Relaxed structures from a DFT study of a Ge dangling bond (backed by two Ge and one O) near the interface of Al2O3 on Ge(001)

They can include metastable forms and reference structures, such as a clean host or a free molecule. Learned potentials proposed many of the starting structures, and made any amorphous part.

A reaction's end (Al52Ge96H5O90, net moment 1 μB), relaxed in HSE06:
243
Lattice="11.3521 0 0 0 11.3521 0 0.9681 0.4424 29.8057" pbc="T T T"
O 8.568 8.742 0.095
Ge 2.055 2.27 0.431
Ge 4.421 4.273 0.424
Ge 5.002 10.479 0.479
Ge 7.449 1.399 0.693
Ge 10.591 4.848 0.758
Ge 1.081 6.514 0.79
Ge 7.495 7.445 0.818
Ge 9.918 9.712 0.874
H 3.342 2.105 1.287
Ge 5.925 2.888 1.906
Ge 3.093 5.726 1.946
Ge 0.293 3.039 1.979
Ge 5.87 8.751 2.039
Ge 8.825 5.803 2.1
Ge 0.224 8.409 2.086
Ge 3.301 11.322 2.061
Ge 8.778 0.044 2.185
Ge 10.305 1.494 3.402
Ge 7.324 4.332 3.367
Ge 4.489 7.2 3.368
Ge 1.734 9.918 3.368
Ge 4.61 1.477 3.486
Ge 1.793 4.294 3.482
Ge 10.174 7.166 3.628
Ge 7.369 9.978 3.572
Ge 8.813 2.921 4.788
Ge 5.951 5.787 4.8
Ge 0.373 11.417 4.813
Ge 5.998 0.09 4.937
Ge 3.178 2.881 4.897
Ge 0.325 5.708 4.89
Ge 3.104 8.548 4.873
Ge 8.787 8.6 4.994
Ge 1.744 1.477 6.298
Ge 7.436 1.519 6.299
Ge 10.222 4.313 6.262
Ge 4.57 4.36 6.267
Ge 1.704 7.147 6.32
Ge 7.35 7.155 6.318
Ge 4.535 10.003 6.269
Ge 10.263 10.052 6.286
Ge 0.287 2.907 7.684
Ge 5.992 2.945 7.688
Ge 3.146 5.742 7.711
Ge 8.818 5.742 7.687
Ge 0.289 8.598 7.704
Ge 5.948 8.608 7.705
Ge 3.155 11.415 7.71
Ge 8.851 11.457 7.718
Ge 4.576 1.506 9.117
Ge 10.249 1.521 9.141
Ge 1.709 4.33 9.12
Ge 7.418 4.339 9.112
Ge 4.541 7.192 9.112
Ge 10.214 7.176 9.13
Ge 1.715 10.017 9.101
Ge 7.395 10.028 9.113
Ge 3.102 2.883 10.532
Ge 8.815 2.927 10.546
Ge 6.002 5.789 10.477
Ge 3.109 8.602 10.509
Ge 8.793 8.604 10.547
Ge 11.689 11.456 10.513
Ge 11.66 5.771 10.552
Ge 6.02 11.477 10.555
Ge 4.569 4.359 11.824
Ge 4.519 10.044 11.879
Ge 10.238 10.079 11.889
Ge 1.697 1.482 12.025
Ge 7.445 1.53 12.027
Ge 10.26 4.311 11.96
Ge 1.703 7.239 11.982
Ge 7.356 7.178 11.97
Ge 5.941 3.016 13.314
Ge 3.184 5.748 13.255
Ge 8.84 5.749 13.332
Ge 5.877 8.641 13.31
Ge 11.633 8.741 13.36
Ge 3.154 11.399 13.403
Ge 8.966 11.487 13.418
Ge 11.56 2.834 13.465
Ge 1.805 4.293 14.639
Ge 7.362 10.075 14.6
Ge 4.653 1.475 14.733
Ge 10.194 7.286 14.689
Ge 7.449 4.311 14.778
Ge 4.475 7.185 14.754
Ge 1.65 10.135 14.922
Ge 10.128 1.604 15.151
Ge 11.776 5.871 15.836
Ge 6.466 0.487 15.975
Ge 6.265 6.051 15.995
Ge 8.559 8.562 16.029
Ge 3.107 2.777 16.105
Ge 2.784 8.344 16.154
Ge 7.935 2.474 16.366
Ge 0.578 0.433 16.557
O 7.462 7.237 16.669
O 1.504 7.054 16.817
H 11.056 5.186 17.011
O 1.768 1.902 17.082
O 6.374 3.151 17.368
O 9.105 9.487 17.372
H 5.967 11.495 17.365
O 3.601 9.108 17.456
O 3.574 3.546 17.639
O 5.781 5.851 17.719
O 8.707 2.347 18.039
O 11.708 10.994 18.069
O 6.483 9.155 18.192
Al 5.248 4.225 18.391
Al 6.603 7.353 18.542
Al 1.844 3.156 18.564
Al 0.99 6.763 18.58
Al 4.791 9.179 18.68
O 1.686 5.097 18.799
Al 7.048 2.42 18.959
O 11.413 3.071 18.968
Al 8.354 9.37 18.977
O 5.789 1.275 19.193
O 1.263 8.331 19.173
O 10.751 6.214 19.321
O 8.144 7.577 19.382
Al 11.697 9.784 19.369
Al 9.866 2.237 19.521
O 5.066 7.687 19.573
O 6.599 3.951 19.728
O 4.364 4.789 19.816
O 10.065 9.169 19.826
O 4.46 10.405 19.907
Al 11.203 4.587 20.017
O 7.715 10.664 20.026
O 2.491 3.025 20.215
Al 6.032 11.296 20.193
O 8.113 1.898 20.321
Al 2.708 4.938 20.319
Al 9.788 7.443 20.318
O 10.267 0.714 20.54
O 9.765 3.751 20.66
O 1.363 10.709 20.678
Al 5.619 4.445 21.125
O 2.954 6.589 21.07
Al 3.103 10.496 21.068
Al 8.544 0.33 21.323
O 1.061 4.976 21.267
Al 4.524 7.513 21.261
Al 11.626 0.455 21.631
Al 8.395 3.136 21.579
O 5.653 6.142 21.69
O 11.166 7.387 21.708
O 8.774 7.002 21.811
Al 2.73 2.408 21.86
Al 1.395 6.621 21.91
O 3.457 0.674 21.993
O 4.558 3.322 22.048
O 3.514 9.016 21.991
O 6.269 11.537 21.964
O 6.246 8.529 22.098
O 0.975 1.905 22.306
O 7.261 4.233 22.322
Al 7.071 6.996 22.273
O 8.803 1.688 22.546
O 8.497 10.357 22.649
Al 4.918 0.628 23.032
Al 10.037 7.132 23.044
Al 6.76 9.887 23.09
O 11.28 10.905 23.139
O 2.575 3.265 23.487
O 1.72 6.706 23.569
Al 3.861 9.11 23.744
Al 4.298 3.482 23.795
O 5.122 10.41 23.844
O 7.391 6.461 23.944
Al 9.756 10.273 23.927
Al 0.889 2.714 24.018
Al 7.116 4.602 24.084
O 10.374 5.814 24.212
O 10.011 8.493 24.161
Al 8.872 1.849 24.256
O 4.844 1.854 24.284
O 4.449 7.637 24.345
O 10.3 2.905 24.383
O 7.388 2.779 24.545
O 5.304 4.797 24.505
Al 1.053 10.935 24.543
O 2.605 10.065 24.634
Al 12.116 5.956 24.707
O 7.141 9.141 24.821
O 1.304 1.261 25.036
O 9.052 11.581 24.962
O 0.833 4.264 25.155
Al 9.952 4.403 25.357
Al 4.911 6.384 25.394
Al 7.65 7.492 25.36
O 8.175 4.723 25.642
O 11.263 10.088 25.594
Al 10.719 8.31 25.925
Al 5.206 1.496 26.025
O 6.601 0.396 26.141
O 12.009 7.04 26.098
Al 7.336 3.248 26.301
Al 6.427 10 26.254
O 3.734 0.636 26.432
O 9.05 7.68 26.396
Al 3.256 10.202 26.367
O 6.344 6.906 26.45
O 2.741 3.149 26.619
O 3.732 5.963 26.64
Al 2.128 1.483 26.7
Al 8.424 11.684 26.693
O 5.699 2.991 26.787
O 8.535 2.143 26.88
Al 0.887 3.858 26.931
O 4.882 9.64 26.94
O 10.437 4.034 27.023
O 2.738 8.574 26.963
Al 2.11 6.908 27.23
O 7.926 9.993 27.307
O 1.729 11.052 27.259
Al 11.309 10.596 27.447
O 11.972 2.196 27.527
Al 3.394 4.463 27.516
O 10.013 11.753 27.553
O 10.718 8.941 27.652
Al 10.148 2.271 27.763
O 1.718 5.162 27.778
Al 8.991 8.703 27.933
Al 6.409 6.855 28.259
Al 3.853 8.635 28.429
O 6.373 5.238 28.908
O 7.997 7.523 28.891
H 5.584 10.413 28.923
O 2.508 7.35 28.954
O 5.208 7.768 29.027
Al 2.18 11.135 29.036
O 2.757 1.42 29.115
O 3.916 4.022 29.206
H 11.004 4.955 29.192
O 11.809 10.827 29.324
O 9.565 2.554 29.418
O 3.294 9.945 29.449
O 7.249 0.712 29.759
